Relaxed point defects in AgVTeO6 (P-31c)

Each is one defect in a periodic cell, named by the atoms that it adds and removes. Nearby atoms may have rearranged, and its site needn't be the most stable one. Unless it was free, the lattice is the bulk crystal's, which may come from another functional.

One Ag vacancy (Ag7O48Te8V8, charge -1), loosely relaxed in r2SCAN:
71
Lattice="0 0 10.0616 10.1962 0 0 5.0981 8.8302 0" pbc="T T T"
Ag 5.095 0.034 0.009
Ag 2.585 4.405 0.009
Ag 7.628 4.398 0.009
O 2.033 0.045 1.442
O 9.221 1.793 1.437
O 9.618 4.477 1.446
O 11.789 6.142 1.44
O 14.318 7.144 1.424
O 9.257 7.193 1.434
O 7.044 0.066 1.46
O 4.157 1.746 1.504
O 1.626 2.797 1.464
O 6.681 2.784 1.492
O 4.532 4.443 1.496
O 6.703 6.107 1.467
V 10.218 2.98 2.338
V 7.663 7.412 2.33
V 12.795 7.41 2.316
V 5.122 2.986 2.512
Te 2.579 1.51 2.614
Te 7.68 1.529 2.603
Te 5.116 5.932 2.603
Te 10.224 5.938 2.611
O 11.137 1.753 3.548
O 6.131 7.235 3.546
O 13.398 8.828 3.543
O 6.066 1.758 3.616
O 3.578 2.798 3.63
O 8.692 2.802 3.596
O 5.717 4.425 3.631
O 10.807 4.409 3.577
O 8.604 6.208 3.567
O 13.701 6.194 3.583
O 11.257 7.214 3.567
O 8.264 8.823 3.603
Ag 7.675 4.429 5.038
Ag 12.729 4.434 5.04
Ag 5.1 8.825 5.022
Ag 10.191 8.805 5.036
O 7.031 0.018 6.441
O 1.909 0.006 6.49
O 4.049 1.615 6.478
O 9.166 1.605 6.486
O 1.608 2.64 6.46
O 6.696 2.641 6.479
O 4.479 4.427 6.475
O 9.592 4.424 6.455
O 6.598 6.027 6.452
O 11.7 6.043 6.46
O 4.156 7.076 6.49
O 9.236 7.051 6.469
Te 5.073 2.897 7.434
Te 10.189 2.901 7.431
Te 7.613 7.303 7.434
Te 12.719 7.329 7.425
V 2.51 1.42 7.725
V 7.641 1.427 7.709
V 10.174 5.847 7.683
V 5.072 5.857 7.717
O 6.049 1.648 8.608
O 0.98 1.685 8.61
O 3.513 2.685 8.608
O 8.607 2.721 8.579
O 5.674 4.362 8.601
O 10.786 4.378 8.586
O 8.598 6.042 8.594
O 13.67 6.049 8.591
O 6.072 7.053 8.603
O 11.143 7.112 8.58
O 8.248 8.763 8.585
O 13.273 8.792 8.594

One V vacancy (Ag8O48Te8V7, charge -3), loosely relaxed in r2SCAN:
71
Lattice="0 0 10.0616 10.1962 0 0 5.0981 8.8302 0" pbc="T T T"
Ag 5.087 0.014 0.118
Ag 2.602 4.405 0.097
Ag 7.639 4.471 0.098
Ag 15.275 8.82 0.102
O 9.237 1.542 1.33
O 1.7 2.88 1.346
O 9.43 4.499 1.344
O 1.926 0.014 1.44
O 6.666 2.775 1.444
O 4.524 4.408 1.448
O 11.796 6.114 1.449
O 6.675 6.18 1.431
O 14.265 7.145 1.436
O 7.015 0.025 1.526
O 4.13 1.697 1.51
O 9.238 7.188 1.511
Te 2.359 1.607 2.512
Te 7.844 1.609 2.521
V 5.1 2.862 2.518
Te 10.2 5.688 2.52
Te 5.101 5.915 2.517
V 7.743 7.433 2.517
V 12.656 7.434 2.504
O 3.182 0.026 3.504
O 6.069 1.694 3.521
O 11.162 7.187 3.519
O 8.277 0.013 3.588
O 3.535 2.774 3.591
O 5.677 4.408 3.586
O 8.603 6.12 3.586
O 13.723 6.181 3.6
O 6.133 7.146 3.595
O 0.953 1.541 3.693
O 8.501 2.874 3.693
O 10.969 4.499 3.697
Ag 5.113 0.011 4.908
Ag 7.599 4.411 4.933
Ag 12.762 4.476 4.936
Ag 5.125 8.819 4.924
O 4.109 1.65 6.478
O 9.216 1.625 6.498
O 1.605 2.713 6.5
O 6.69 2.687 6.481
O 4.477 4.41 6.482
O 9.572 4.41 6.497
O 6.664 6.044 6.473
O 11.753 6.072 6.487
O 4.149 7.121 6.504
O 9.25 7.108 6.476
O 7.056 8.828 6.467
O 12.146 8.823 6.484
V 7.654 1.452 7.529
Te 5.1 2.912 7.545
Te 10.197 2.918 7.549
V 5.1 5.868 7.549
V 10.197 5.851 7.543
Te 7.658 7.341 7.53
V 2.545 1.453 7.551
Te 12.737 7.34 7.567
O 0.986 1.627 8.593
O 6.09 1.65 8.61
O 3.509 2.685 8.608
O 8.592 2.709 8.591
O 5.722 4.411 8.61
O 10.822 4.411 8.598
O 3.532 6.042 8.624
O 8.641 6.073 8.607
O 6.05 7.122 8.592
O 11.144 7.106 8.618
O 8.249 8.827 8.607
O 13.337 8.829 8.625

One V vacancy (Ag8O48Te8V7, charge -1, atomic moments summing to 1.9 μB), loosely relaxed in r2SCAN:
71
Lattice="0 0 10.0616 10.1962 0 0 5.0981 8.8302 0" pbc="T T T"
Ag 5.107 0.007 0.109
Ag 10.113 0.033 0.149
Ag 2.591 4.397 0.114
Ag 7.66 4.478 0.101
O 1.902 0.029 1.436
O 9.269 1.606 1.362
O 1.69 2.887 1.363
O 9.418 4.473 1.375
O 6.679 6.19 1.425
O 14.272 7.164 1.443
O 7.044 0.036 1.525
O 4.143 1.708 1.504
O 6.682 2.788 1.452
O 4.528 4.421 1.456
O 11.798 6.124 1.454
O 9.233 7.186 1.499
Te 2.379 1.602 2.506
Te 7.806 1.604 2.527
V 5.093 2.884 2.515
Te 10.203 5.71 2.518
Te 5.108 5.927 2.519
V 7.731 7.43 2.491
V 12.672 7.431 2.532
O 3.169 0.032 3.496
O 6.073 1.722 3.539
O 11.173 7.198 3.529
O 8.302 0.047 3.59
O 3.53 2.778 3.587
O 5.692 4.421 3.589
O 8.605 6.118 3.578
O 13.724 6.19 3.602
O 6.139 7.156 3.595
O 0.924 1.579 3.66
O 8.51 2.903 3.713
O 10.974 4.484 3.669
Ag 0.085 0.026 4.907
Ag 5.088 0.01 4.921
Ag 7.584 4.392 4.889
Ag 12.741 4.478 4.921
O 4.105 1.635 6.493
O 9.205 1.616 6.486
O 1.602 2.681 6.504
O 6.694 2.697 6.476
O 4.468 4.403 6.49
O 9.564 4.398 6.49
O 6.676 6.01 6.476
O 11.763 6.049 6.489
O 4.151 7.104 6.499
O 9.252 7.095 6.477
O 7.045 8.812 6.47
O 12.138 8.812 6.492
V 7.647 1.441 7.514
Te 5.098 2.907 7.545
Te 10.191 2.908 7.544
V 10.197 5.846 7.541
V 5.099 5.856 7.547
Te 7.652 7.324 7.526
V 2.547 1.442 7.576
Te 12.744 7.325 7.564
O 0.981 1.616 8.601
O 6.09 1.633 8.596
O 3.503 2.693 8.613
O 8.59 2.679 8.59
O 5.726 4.404 8.602
O 10.811 4.402 8.592
O 3.539 6.028 8.619
O 8.635 6.055 8.602
O 6.043 7.119 8.583
O 11.143 7.095 8.609
O 8.255 8.813 8.599
O 13.355 8.812 8.62

One V vacancy (Ag8O48Te8V7, charge -2, atomic moments summing to 2.8 μB), loosely relaxed in r2SCAN:
71
Lattice="0 0 10.0616 10.1962 0 0 5.0981 8.8302 0" pbc="T T T"
Ag 5.099 0.018 0.116
Ag 10.137 0.024 0.119
Ag 2.595 4.407 0.105
Ag 7.649 4.475 0.112
O 1.911 0.024 1.44
O 9.264 1.571 1.367
O 6.675 2.786 1.449
O 1.694 2.881 1.351
O 4.535 4.417 1.441
O 9.423 4.484 1.368
O 11.793 6.122 1.446
O 6.676 6.194 1.43
O 14.265 7.154 1.434
O 7.031 0.034 1.522
O 4.135 1.711 1.505
O 9.233 7.191 1.5
Te 2.379 1.607 2.505
Te 7.82 1.606 2.533
V 5.1 2.882 2.517
Te 10.199 5.714 2.517
Te 5.101 5.921 2.515
V 7.736 7.438 2.504
V 12.663 7.437 2.515
O 3.169 0.033 3.506
O 6.062 1.708 3.528
O 11.166 7.19 3.526
O 8.286 0.021 3.592
O 3.526 2.787 3.588
O 5.666 4.417 3.591
O 8.605 6.126 3.583
O 13.721 6.195 3.597
O 6.134 7.152 3.594
O 0.937 1.572 3.671
O 8.506 2.879 3.688
O 10.977 4.486 3.666
Ag 0.06 0.015 4.908
Ag 5.099 0.013 4.906
Ag 7.606 4.415 4.924
Ag 12.752 4.482 4.919
O 4.11 1.635 6.488
O 9.218 1.618 6.49
O 1.604 2.693 6.505
O 6.693 2.69 6.479
O 4.463 4.401 6.495
O 9.584 4.399 6.493
O 6.658 6.039 6.479
O 11.764 6.049 6.49
O 4.151 7.108 6.499
O 9.248 7.098 6.485
O 7.047 8.815 6.475
O 12.143 8.811 6.486
V 7.654 1.442 7.509
Te 5.101 2.91 7.549
V 10.196 5.843 7.539
Te 7.651 7.328 7.539
V 2.548 1.446 7.553
Te 10.197 2.908 7.555
V 5.1 5.859 7.554
Te 12.745 7.325 7.563
O 0.988 1.62 8.603
O 6.094 1.635 8.597
O 3.507 2.685 8.61
O 8.592 2.684 8.591
O 5.739 4.403 8.602
O 10.808 4.405 8.605
O 3.539 6.033 8.621
O 8.631 6.051 8.605
O 6.045 7.113 8.6
O 11.145 7.094 8.607
O 8.251 8.818 8.604
O 13.348 8.815 8.616

One V vacancy (Ag8O48Te8V7, charge -4, atomic moments summing to 0.9 μB), loosely relaxed in r2SCAN:
71
Lattice="0 0 10.0616 10.1962 0 0 5.0981 8.8302 0" pbc="T T T"
Ag 5.076 0.016 0.108
Ag 2.602 4.408 0.078
Ag 7.644 4.479 0.102
Ag 5.108 8.827 0.089
O 9.227 1.546 1.33
O 1.704 2.868 1.326
O 1.945 0.013 1.445
O 4.532 4.417 1.442
O 9.421 4.5 1.374
O 11.792 6.119 1.438
O 6.676 6.185 1.441
O 14.268 7.154 1.432
O 7.006 0.03 1.515
O 4.136 1.705 1.516
O 6.673 2.796 1.451
O 9.233 7.195 1.512
Te 2.361 1.615 2.508
Te 7.847 1.621 2.526
V 5.102 2.875 2.518
Te 10.2 5.725 2.518
Te 5.099 5.919 2.517
V 7.739 7.446 2.544
V 12.659 7.448 2.476
O 3.19 0.031 3.518
O 6.064 1.702 3.515
O 11.166 7.194 3.517
O 8.259 0.012 3.582
O 3.527 2.793 3.586
O 5.668 4.417 3.592
O 8.609 6.126 3.594
O 13.721 6.186 3.592
O 6.128 7.155 3.598
O 0.962 1.544 3.688
O 8.498 2.863 3.718
O 10.979 4.499 3.665
Ag 5.124 0.012 4.921
Ag 12.755 4.484 4.931
Ag 15.292 8.828 4.937
Ag 7.6 4.416 4.954
O 4.11 1.644 6.471
O 9.212 1.622 6.503
O 1.602 2.715 6.494
O 6.683 2.668 6.486
O 4.475 4.397 6.482
O 9.581 4.405 6.49
O 6.676 6.037 6.468
O 11.755 6.064 6.483
O 4.144 7.117 6.501
O 9.248 7.101 6.481
O 7.06 8.817 6.46
O 12.145 8.815 6.489
V 2.545 1.437 7.533
Te 5.097 2.908 7.547
Te 10.198 2.911 7.544
V 10.197 5.841 7.55
V 5.102 5.862 7.544
Te 7.653 7.329 7.53
V 7.653 1.438 7.558
Te 12.742 7.328 7.561
O 0.986 1.623 8.587
O 6.087 1.644 8.621
O 3.513 2.668 8.609
O 8.597 2.714 8.595
O 5.724 4.399 8.609
O 10.816 4.404 8.602
O 3.519 6.036 8.62
O 8.638 6.062 8.611
O 6.058 7.112 8.594
O 11.147 7.101 8.613
O 8.251 8.815 8.603
O 13.333 8.817 8.631

One Te vacancy (Ag8O48Te7V8, charge -2), loosely relaxed in r2SCAN:
71
Lattice="0 0 10.0616 10.1962 0 0 5.0981 8.8302 0" pbc="T T T"
Ag 5.132 0.074 0.146
Ag 12.685 4.407 0.139
Ag 5.129 8.773 0.145
Ag 7.638 4.424 0.192
O 4.233 1.641 1.376
O 6.709 2.76 1.4
O 11.736 2.845 1.389
O 9.541 4.43 1.412
O 6.694 6.067 1.395
O 14.289 7.105 1.447
O 6.928 8.754 1.415
O 12.217 8.812 1.444
O 9.313 1.623 1.503
O 4.411 4.377 1.498
O 11.755 6.165 1.453
O 9.226 7.244 1.492
Te 7.657 1.55 2.503
V 4.797 2.756 2.495
V 10.511 2.766 2.53
Te 5.173 5.85 2.507
Te 10.129 5.857 2.504
V 12.752 7.359 2.543
V 7.65 7.717 2.523
O 6.013 1.631 3.517
O 10.876 4.39 3.529
O 6.078 7.219 3.54
O 3.586 2.824 3.639
O 8.604 2.774 3.591
O 5.777 4.416 3.588
O 3.551 6.149 3.587
O 8.593 6.067 3.599
O 11.201 7.114 3.593
O 8.356 8.761 3.626
O 13.298 8.821 3.593
O 11.082 1.666 3.652
Ag 7.659 4.421 4.824
Ag 10.183 0.08 4.883
Ag 2.593 4.39 4.888
Ag 10.166 8.79 4.889
O 1.953 0.02 6.476
O 6.996 0.014 6.511
O 4.113 1.651 6.486
O 9.185 1.673 6.493
O 1.582 2.72 6.499
O 6.698 2.726 6.471
O 4.472 4.433 6.475
O 9.556 4.432 6.507
O 6.646 6.089 6.475
O 11.745 6.078 6.502
O 4.136 7.15 6.483
O 9.238 7.122 6.492
V 2.543 1.477 7.543
V 7.643 1.469 7.545
Te 5.098 2.939 7.529
V 5.094 5.884 7.514
Te 10.184 2.942 7.565
V 10.185 5.889 7.554
Te 7.639 7.364 7.552
Te 12.74 7.353 7.562
O 3.13 0.025 8.616
O 8.295 0.019 8.596
O 0.975 1.654 8.604
O 6.097 1.671 8.599
O 3.501 2.718 8.588
O 8.587 2.727 8.624
O 5.717 4.432 8.583
O 10.81 4.44 8.609
O 3.533 6.067 8.604
O 8.636 6.093 8.622
O 6.035 7.121 8.599
O 11.136 7.156 8.622

One Te vacancy (Ag8O48Te7V8, charge -1, atomic moments summing to 1 μB), loosely relaxed in r2SCAN:
71
Lattice="0 0 10.0616 10.1962 0 0 5.0981 8.8302 0" pbc="T T T"
Ag 5.175 0.044 0.131
Ag 12.662 4.397 0.139
Ag 5.126 8.755 0.14
Ag 7.63 4.375 0.2
O 4.295 1.546 1.353
O 6.775 2.767 1.398
O 11.82 2.828 1.384
O 9.613 4.383 1.444
O 6.724 5.92 1.388
O 6.937 8.682 1.395
O 12.244 8.794 1.443
O 9.371 1.589 1.494
O 4.404 4.302 1.495
O 11.786 6.141 1.451
O 4.122 7.044 1.465
O 9.252 7.192 1.507
Te 7.709 1.525 2.492
V 4.813 2.684 2.489
V 10.552 2.752 2.509
Te 5.179 5.754 2.506
Te 10.167 5.831 2.521
V 12.79 7.319 2.542
V 7.655 7.643 2.503
O 6.052 1.566 3.475
O 10.965 4.355 3.536
O 6.081 7.138 3.491
O 3.619 2.741 3.623
O 8.642 2.743 3.587
O 5.772 4.337 3.602
O 8.644 5.998 3.632
O 3.544 6.061 3.586
O 11.244 7.099 3.588
O 8.329 8.666 3.636
O 13.373 8.785 3.569
O 11.085 1.662 3.651
Ag 7.675 4.379 4.817
Ag 10.213 0.056 4.88
Ag 2.552 4.371 4.893
Ag 10.168 8.812 4.892
O 1.904 0.062 6.499
O 6.986 0.076 6.506
O 4.067 1.699 6.491
O 9.169 1.735 6.507
O 6.663 2.795 6.464
O 11.761 2.791 6.505
O 4.403 4.481 6.463
O 9.547 4.495 6.501
O 6.615 6.129 6.49
O 11.717 6.146 6.532
O 9.208 7.188 6.518
O 14.302 7.214 6.482
V 7.613 1.536 7.516
Te 5.053 2.988 7.53
V 5.054 5.931 7.478
V 10.16 5.946 7.546
V 2.51 1.514 7.561
Te 10.165 3.008 7.575
Te 7.604 7.403 7.581
Te 12.713 7.424 7.591
O 3.124 0.069 8.624
O 8.264 0.094 8.608
O 6.068 1.724 8.583
O 11.149 1.712 8.608
O 3.465 2.763 8.604
O 8.547 2.816 8.619
O 5.662 4.486 8.564
O 10.783 4.503 8.623
O 8.594 6.111 8.626
O 13.699 6.121 8.605
O 5.989 7.182 8.604
O 11.098 7.238 8.638

One interstitial O atom (Ag8O49Te8V8, charge -2), loosely relaxed in r2SCAN:
73
Lattice="0 0 10.0616 10.1962 0 0 5.0981 8.8302 0" pbc="T T T"
Ag 12.734 4.521 0.01
Ag 15.2 8.748 0.001
Ag 10.298 8.8 0.009
O 6.689 2.754 1.442
O 9.609 4.444 1.443
O 6.694 6.106 1.45
O 7.097 0.004 1.483
O 9.28 1.724 1.453
O 4.514 4.382 1.467
O 11.785 6.162 1.495
O 14.309 7.137 1.493
O 9.207 7.2 1.458
O 1.884 0.014 1.587
O 4.176 1.638 1.597
O 11.823 2.826 1.585
V 10.216 2.99 2.429
V 7.637 7.374 2.433
Te 7.68 1.494 2.543
V 5.128 2.935 2.466
Te 5.109 5.88 2.557
Te 10.202 5.926 2.559
Te 2.561 1.491 2.675
V 12.77 7.377 2.667
O 6.106 1.727 3.594
O 11.133 1.764 3.648
O 8.668 2.774 3.566
O 5.715 4.384 3.589
O 10.776 4.438 3.602
O 13.69 6.092 3.613
O 8.6 6.156 3.573
O 6.101 7.136 3.593
O 11.196 7.218 3.62
O 13.417 8.823 3.604
O 3.596 2.766 3.661
O 8.233 8.792 3.664
Ag 7.657 4.414 5.039
Ag 0.111 0.047 5.13
Ag 5.001 0.061 5.127
Ag 2.519 4.301 5.124
O 9.031 1.675 6.362
O 6.621 2.675 6.388
O 9.629 4.382 6.39
O 4.575 4.551 6.351
O 11.784 6.008 6.447
O 6.659 6.128 6.383
O 9.3 6.968 6.371
O 4.161 7.183 6.437
O 12.052 8.827 6.441
O 1.916 0.062 6.632
O 4.052 1.609 6.64
O 1.644 2.688 6.645
Te 10.141 2.843 7.403
Te 5.031 3.007 7.398
Te 7.728 7.348 7.403
Te 12.732 7.342 7.428
V 7.543 1.482 7.596
V 10.205 5.784 7.602
V 5.149 5.931 7.579
V 2.533 1.458 8.092
O 8.17 0.012 8.549
O 10.792 1.462 8.504
O 8.504 2.755 8.501
O 3.513 3.144 8.488
O 5.776 4.468 8.491
O 8.623 5.971 8.508
O 8.591 8.598 8.503
O 6.043 1.755 8.581
O 10.718 4.344 8.581
O 3.571 6.131 8.553
O 6.139 7.096 8.569
O 11.173 7.058 8.556
O 2.55 1.472 9.721
Ag 7.639 4.412 10.008

One interstitial Ag atom (Ag9O48Te8V8, charge +1), loosely relaxed in r2SCAN:
73
Lattice="0 0 10.0616 10.1962 0 0 5.0981 8.8302 0" pbc="T T T"
Ag 12.636 4.503 0.054
O 9.636 4.511 1.45
O 7.131 0.108 1.549
O 9.309 1.798 1.512
O 6.693 2.859 1.5
O 4.494 4.463 1.48
O 6.719 6.234 1.452
O 11.79 6.288 1.505
O 9.225 7.313 1.497
O 14.309 7.262 1.489
O 1.979 0.171 1.65
O 1.667 2.838 1.636
O 4.149 1.75 1.769
V 10.241 3.078 2.445
V 5.161 3.064 2.532
Te 5.114 5.987 2.51
V 7.648 7.457 2.514
Te 7.699 1.6 2.599
Te 10.209 6.012 2.557
V 12.779 7.469 2.686
Te 2.557 1.594 2.901
O 8.695 2.88 3.607
O 5.703 4.514 3.606
O 10.79 4.53 3.611
O 8.605 6.231 3.59
O 13.718 6.201 3.605
O 6.095 7.234 3.595
O 8.301 0.083 3.666
O 6.136 1.848 3.666
O 11.215 7.272 3.657
O 3.132 0.021 3.795
O 11.1 1.866 3.76
O 3.613 2.893 3.803
Ag 5.147 0.016 4.985
Ag 7.614 4.405 4.991
Ag 2.591 4.486 5.03
Ag 5.055 8.755 5.037
O 4.112 1.607 6.299
O 9.213 6.944 6.335
O 6.988 8.702 6.31
O 11.699 2.624 6.396
O 11.745 5.935 6.406
O 6.601 5.95 6.447
O 12.131 8.716 6.423
O 9.202 1.517 6.499
O 6.708 2.632 6.46
O 9.538 4.233 6.481
O 4.529 4.363 6.475
O 4.112 6.994 6.505
V 2.526 1.354 7.119
V 10.158 5.726 7.318
V 7.623 1.338 7.406
Te 7.634 7.194 7.446
Te 5.092 2.854 7.502
Te 12.719 7.222 7.529
Te 10.176 2.787 7.634
V 5.077 5.774 7.664
O 8.31 8.738 8.3
O 3.429 2.629 8.401
O 1.042 1.478 8.521
O 6.029 1.544 8.531
O 8.638 5.975 8.52
O 11.112 6.929 8.504
O 8.571 2.518 8.636
O 5.686 4.319 8.636
O 10.78 4.311 8.586
O 3.515 5.963 8.635
O 6.059 7.05 8.573
O 13.223 8.72 8.608
Ag 10.071 0.017 10.031
Ag 3.225 1.129 10.039
Ag 7.709 4.381 10
Ag 10.665 8.521 10.034

One interstitial V atom (Ag8O48Te8V9, charge +5), loosely relaxed in r2SCAN:
73
Lattice="0 0 10.0616 10.1962 0 0 5.0981 8.8302 0" pbc="T T T"
Ag 12.741 4.642 0.006
Ag 15.126 8.755 0
O 1.583 2.564 1.237
O 2.08 0.131 1.271
O 3.939 1.804 1.321
O 9.143 1.723 1.405
O 6.56 2.845 1.416
O 9.504 4.355 1.411
O 4.471 4.473 1.42
O 6.711 6.176 1.429
O 11.79 6.165 1.43
O 9.182 7.153 1.433
O 14.203 7.238 1.436
O 12.028 8.775 1.408
Te 7.485 1.462 2.372
Te 10.211 5.841 2.414
Te 5.067 6.021 2.414
V 9.969 2.914 2.562
V 5.088 3.137 2.574
V 7.709 7.292 2.565
Te 2.513 1.52 2.707
V 12.682 7.379 2.667
O 10.828 4.336 3.45
O 8.139 0.059 3.547
O 5.899 1.706 3.46
O 8.502 2.778 3.529
O 5.694 4.492 3.549
O 8.575 6.071 3.536
O 6.064 7.295 3.484
O 11.04 1.696 3.558
O 3.486 2.853 3.614
O 13.706 6.162 3.578
O 11.126 7.11 3.59
O 8.235 8.819 3.6
Ag 5.164 0.009 5.029
Ag 12.748 4.481 5.042
Ag 15.242 8.789 5.027
Ag 7.642 4.413 5.064
O 11.795 6.079 6.432
O 4.191 7.07 6.447
O 12.236 8.818 6.435
O 9.364 1.648 6.545
O 6.759 2.703 6.532
O 9.622 4.42 6.508
O 6.714 6.043 6.542
O 4.204 1.632 6.565
O 1.639 2.732 6.552
O 4.5 4.308 6.599
O 9.232 7.208 6.577
O 7.065 8.8 6.598
V 2.608 1.461 7.294
V 7.741 1.421 7.407
V 5.119 5.837 7.431
V 10.243 5.907 7.393
Te 12.807 7.328 7.573
Te 5.234 2.902 7.72
Te 10.21 2.988 7.682
Te 7.653 7.278 7.721
O 8.273 0.007 8.588
O 6.192 1.57 8.646
O 10.871 4.473 8.632
O 3.627 6.077 8.597
O 11.211 7.055 8.573
O 1.165 1.695 8.736
O 3.53 2.559 8.747
O 8.648 2.649 8.672
O 5.757 4.419 8.708
O 8.731 6.072 8.688
O 6.032 7.091 8.663
O 3.131 0.077 8.794
Ag 7.656 4.42 10.021
Ag 10.314 8.624 9.976
V 2.561 1.478 10.053

One interstitial V atom (Ag8O48Te8V9, charge +4, atomic moments summing to 0.9 μB), loosely relaxed in r2SCAN:
73
Lattice="0 0 10.0616 10.1962 0 0 5.0981 8.8302 0" pbc="T T T"
Ag 12.741 4.633 0.005
O 2.065 0.114 1.315
O 3.95 1.791 1.341
O 1.57 2.574 1.285
O 9.168 1.719 1.418
O 6.566 2.82 1.416
O 9.538 4.361 1.414
O 4.466 4.455 1.428
O 6.711 6.171 1.43
O 11.8 6.165 1.444
O 9.189 7.168 1.442
O 12.068 8.776 1.424
O 14.221 7.227 1.451
Te 7.518 1.465 2.392
Te 10.214 5.854 2.424
Te 5.074 5.994 2.425
V 10.015 2.925 2.562
V 5.088 3.097 2.569
V 7.699 7.3 2.562
Te 2.51 1.504 2.701
V 12.7 7.379 2.679
O 5.931 1.699 3.479
O 8.529 2.783 3.526
O 10.822 4.356 3.479
O 5.699 4.466 3.543
O 8.578 6.074 3.534
O 6.066 7.263 3.504
O 8.16 0.052 3.569
O 11.062 1.712 3.591
O 3.504 2.815 3.618
O 13.711 6.147 3.586
O 11.134 7.122 3.597
O 8.221 8.814 3.619
Ag 12.737 4.479 5.039
Ag 10.262 8.829 5.032
Ag 15.245 8.785 5.031
Ag 7.645 4.415 5.063
O 11.779 6.092 6.44
O 12.225 8.826 6.446
O 4.2 1.644 6.522
O 9.344 1.653 6.541
O 1.622 2.739 6.517
O 6.747 2.712 6.533
O 9.615 4.417 6.517
O 6.71 6.048 6.537
O 4.175 7.081 6.452
O 7.06 8.795 6.544
O 4.504 4.324 6.569
O 9.229 7.2 6.567
V 2.599 1.458 7.242
V 7.729 1.434 7.414
V 5.114 5.84 7.424
V 10.233 5.907 7.405
Te 12.792 7.334 7.581
Te 5.205 2.908 7.707
Te 10.215 2.979 7.682
Te 7.649 7.296 7.71
O 8.261 0.013 8.597
O 6.175 1.586 8.642
O 10.866 4.47 8.635
O 3.615 6.078 8.594
O 11.199 7.058 8.588
O 3.112 0.079 8.718
O 1.147 1.691 8.685
O 3.52 2.573 8.689
O 8.642 2.65 8.668
O 5.727 4.427 8.694
O 8.717 6.08 8.682
O 6.025 7.098 8.651
Ag 7.656 4.417 10.023
Ag 10.329 8.669 10.002
V 2.559 1.473 10.055
Ag 15.132 8.753 10.058

One interstitial Te atom (Ag8O48Te9V8, charge +4), loosely relaxed in r2SCAN:
73
Lattice="0 0 10.0616 10.1962 0 0 5.0981 8.8302 0" pbc="T T T"
Ag 12.723 4.545 0.035
Te 5.165 1.211 0.06
O 6.223 2.533 1.236
O 9.019 1.739 1.397
O 11.526 2.802 1.442
O 14.085 7.199 1.43
O 6.792 0.017 1.47
O 3.87 1.8 1.519
O 4.321 4.399 1.451
O 9.385 4.52 1.529
O 6.606 6.191 1.503
O 6.864 8.813 1.519
O 11.553 6.169 1.587
O 9.04 7.23 1.769
V 9.959 3.025 2.364
Te 4.955 5.933 2.395
Te 7.485 1.452 2.511
Te 2.221 1.49 2.558
V 12.61 7.325 2.628
V 4.851 3.026 2.763
Te 10.027 5.924 2.771
V 7.45 7.407 2.817
O 8.353 2.817 3.493
O 5.588 4.437 3.536
O 13.573 6.075 3.542
O 5.865 1.753 3.563
O 10.867 1.777 3.595
O 3.299 2.791 3.612
O 5.848 7.171 3.623
O 13.181 8.821 3.582
O 2.9 0.09 3.704
O 10.572 4.361 3.668
O 8.391 6.156 3.797
O 11.094 7.169 3.77
Ag 10.162 0.028 5.002
Ag 5.171 0.08 5.048
Ag 12.73 4.415 5.019
Ag 7.622 4.417 5.054
O 11.941 6.123 6.304
O 9.353 7.137 6.311
O 2.095 0.064 6.441
O 7.288 0.112 6.388
O 9.839 4.343 6.435
O 6.743 6.127 6.411
O 4.317 7.135 6.426
O 4.336 1.711 6.511
O 9.56 1.689 6.511
O 6.955 2.749 6.47
O 4.635 4.443 6.491
O 1.918 2.815 6.626
V 10.372 5.88 7.152
V 2.751 1.392 7.418
V 8.021 1.498 7.373
Te 12.931 7.416 7.448
Te 5.361 3.024 7.482
Te 7.783 7.308 7.476
V 5.223 5.932 7.622
Te 10.492 2.992 7.712
O 11.286 7.194 8.336
O 8.818 6.022 8.416
O 8.451 0.049 8.538
O 8.421 8.785 8.54
O 6.389 1.763 8.607
O 8.851 2.71 8.627
O 5.932 4.477 8.594
O 11.027 4.585 8.578
O 3.68 6.12 8.568
O 6.21 7.143 8.591
O 1.304 1.677 8.667
O 4.03 2.482 8.884
Ag 7.707 4.566 10.047
Ag 10.056 7.267 10.01
Ag 5.124 8.826 10.058

O in place of one Ag atom (Ag7O49Te8V8, charge -1), loosely relaxed in r2SCAN:
72
Lattice="0 0 10.0616 10.1962 0 0 5.0981 8.8302 0" pbc="T T T"
Ag 12.744 4.457 0
O 4.666 8.071 0.515
O 2.073 0.105 1.439
O 6.746 2.814 1.437
O 4.593 4.479 1.422
O 9.637 4.487 1.413
O 6.75 6.177 1.411
O 9.274 7.234 1.405
O 7.093 0.074 1.503
O 4.208 1.763 1.456
O 9.282 1.821 1.452
O 1.673 2.845 1.469
O 11.795 6.194 1.462
O 14.347 7.306 1.484
V 7.693 7.47 2.328
V 5.181 2.996 2.368
V 10.264 3.01 2.366
V 12.706 7.429 2.537
Te 7.728 1.547 2.599
Te 2.624 1.56 2.61
Te 5.227 5.913 2.592
Te 10.213 5.948 2.559
O 8.61 6.221 3.529
O 13.741 6.184 3.471
O 6.179 7.263 3.538
O 3.223 0.047 3.59
O 8.316 0.07 3.632
O 6.098 1.808 3.561
O 11.191 1.787 3.562
O 3.639 2.849 3.573
O 8.724 2.845 3.584
O 5.787 4.437 3.598
O 10.825 4.454 3.566
O 11.206 7.247 3.612
Ag 0.039 0.033 5.031
Ag 2.526 4.363 5.046
Ag 7.68 4.405 5.04
Ag 5.079 0.057 5.051
O 9.582 4.383 6.441
O 6.592 6.001 6.421
O 11.698 6.007 6.435
O 9.226 7.038 6.445
O 12.091 8.818 6.42
O 4.012 1.6 6.504
O 9.139 1.589 6.49
O 1.578 2.606 6.489
O 6.651 2.618 6.474
O 4.451 4.396 6.465
O 4.132 7.064 6.462
O 6.992 8.815 6.489
Te 7.606 7.278 7.41
Te 12.697 7.308 7.405
Te 5.041 2.882 7.451
Te 10.161 2.876 7.453
V 10.16 5.821 7.632
V 7.602 1.415 7.681
V 5.051 5.839 7.672
V 2.482 1.395 7.761
O 6.015 1.625 8.613
O 11.133 1.639 8.632
O 3.474 2.672 8.628
O 8.564 2.706 8.572
O 5.649 4.349 8.596
O 10.76 4.363 8.585
O 8.583 6.008 8.56
O 13.65 6.03 8.563
O 6.054 7.021 8.556
O 11.117 7.08 8.551
O 8.226 8.731 8.588
O 13.234 8.782 8.563
Ag 7.659 4.414 10.028
Ag 10.26 8.815 10.053
